Relaxed crystal structures

ScIrH (Pmma), relaxed in r2SCAN:
{"group": "Pmma", "cell": {"a": 4.672, "b": 3.131, "c": 4.922}, "sites": [["Sc", "2e", 0.25, 0, 0.2462], ["Ir", "2f", 0.25, 0.5, 0.7038], ["H", "2b", 0, 0.5, 0]]}

ScMgH4 (P4/mmm), relaxed in r2SCAN:
{"group": "P4/mmm", "cell": {"a": 3.342, "c": 4.743}, "sites": [["Sc", "1a", 0, 0, 0], ["Mg", "1d", 0.5, 0.5, 0.5], ["H", "4i", 0, 0.5, 0.2504]]}

ScMgH4 (R-3m), relaxed in r2SCAN:
{"group": "R-3m", "cell": {"a": 3.337, "c": 16.596}, "sites": [["Sc", "3a", 0, 0, 0], ["Mg", "3b", 0, 0, 0.5], ["H", "6c", 0, 0, 0.1225], ["H", "6c", 0, 0, 0.3731]]}

Li2ScH4 (R-3m), relaxed in r2SCAN:
{"group": "R-3m", "cell": {"a": 3.379, "c": 19.707}, "sites": [["Sc", "3a", 0, 0, 0], ["H", "6c", 0, 0, 0.1123], ["Li", "6c", 0, 0, 0.2133], ["H", "6c", 0, 0, 0.3039]]}

Li3IrH2 (P-3m1), relaxed in r2SCAN:
{"group": "P-3m1", "cell": {"a": 2.679, "c": 9.042}, "sites": [["Ir", "1a", 0, 0, 0], ["Li", "2d", "1/3", "2/3", 0.2428], ["H", "2d", "1/3", "2/3", 0.6288], ["Li", "1b", 0, 0, 0.5]]}

Li4IrH3 (R-3m), relaxed in r2SCAN:
{"group": "R-3m", "cell": {"a": 2.696, "c": 34.082}, "sites": [["Ir", "3a", 0, 0, 0], ["Li", "6c", 0, 0, 0.1327], ["Li", "6c", 0, 0, 0.3977], ["H", "6c", 0, 0, 0.2349], ["H", "3b", 0, 0, 0.5]]}

Li4IrH3 (P-6m2), relaxed in r2SCAN:
{"group": "P-6m2", "cell": {"a": 2.689, "c": 11.464}, "sites": [["Ir", "1a", 0, 0, 0], ["Li", "2h", "1/3", "2/3", 0.1914], ["H", "2i", "2/3", "1/3", 0.2927], ["Li", "2g", 0, 0, 0.3943], ["H", "1d", "1/3", "2/3", 0.5]]}

Li4IrH3 (P-3m1), relaxed in r2SCAN:
{"group": "P-3m1", "cell": {"a": 2.687, "c": 11.559}, "sites": [["Ir", "1a", 0, 0, 0], ["Li", "2d", "1/3", "2/3", 0.1895], ["H", "2d", "2/3", "1/3", 0.2944], ["Li", "2d", "1/3", "2/3", 0.3995], ["H", "1b", 0, 0, 0.5]]}
